Relaxed structures: KSr2AsI2

Films of KSr2AsI2 with (11-20) faces were cut to different thicknesses. Each has the bulk's composition, and bare surfaces. Indices refer to the conventional cell of the ordered crystal (P-6m2). The in-plane lattice was held at the bulk's, and all atoms relaxed.

The (11-20) surface of KSr2AsI2 (P-6m2), 4.5 Å film, relaxed in PBEsol (VASP):
12
Lattice="12.6948 0 0 0 7.785 0 0 0 15.2473" pbc="T T F"
K 6.347 1.934 6.374
I 4.243 7.027 6.412
I 8.452 7.027 6.412
As 0 2.779 6.511
Sr 1.853 4.89 7.331
Sr 10.842 4.89 7.331
Sr 1.853 0.997 7.916
Sr 10.842 0.997 7.916
As 0 6.671 8.736
I 4.243 3.134 8.836
I 8.452 3.134 8.836
K 6.347 5.827 8.874

The (11-20) surface of KSr2AsI2 (P-6m2), 6.7 Å film, relaxed in PBEsol (VASP):
18
Lattice="12.6948 0 0 0 7.785 0 0 0 17.4946" pbc="T T F"
K 6.347 1.224 6.265
I 3.992 6.632 6.435
I 8.703 6.632 6.435
As 0 3.613 6.584
Sr 1.802 1.33 6.801
Sr 10.893 1.33 6.801
I 4.251 2.648 8.747
I 8.444 2.648 8.747
Sr 1.714 5.044 8.747
Sr 10.981 5.044 8.747
K 6.347 5.544 8.747
As 0 7.616 8.747
Sr 1.802 1.33 10.694
Sr 10.893 1.33 10.694
As 0 3.613 10.911
I 3.992 6.632 11.06
I 8.703 6.632 11.06
K 6.347 1.224 11.23

The (11-20) surface of KSr2AsI2 (P-6m2), 9.0 Å film, relaxed in PBEsol (VASP):
24
Lattice="12.6948 0 0 0 7.785 0 0 0 19.742" pbc="T T F"
K 6.347 1.281 6.353
I 3.977 6.658 6.356
I 8.718 6.658 6.356
As 0 3.597 6.552
Sr 1.794 1.314 6.985
Sr 10.901 1.314 6.985
Sr 1.719 5.082 8.52
Sr 10.976 5.082 8.52
K 6.347 5.385 8.454
I 4.196 2.659 8.8
I 8.499 2.659 8.8
As 0 7.616 8.856
As 0 3.723 10.886
I 4.196 6.552 10.942
I 8.499 6.552 10.942
Sr 1.719 1.189 11.222
Sr 10.976 1.189 11.222
K 6.347 1.493 11.288
Sr 1.794 5.206 12.757
Sr 10.901 5.206 12.757
As 0 7.49 13.19
I 3.977 2.766 13.386
I 8.718 2.766 13.386
K 6.347 5.174 13.389
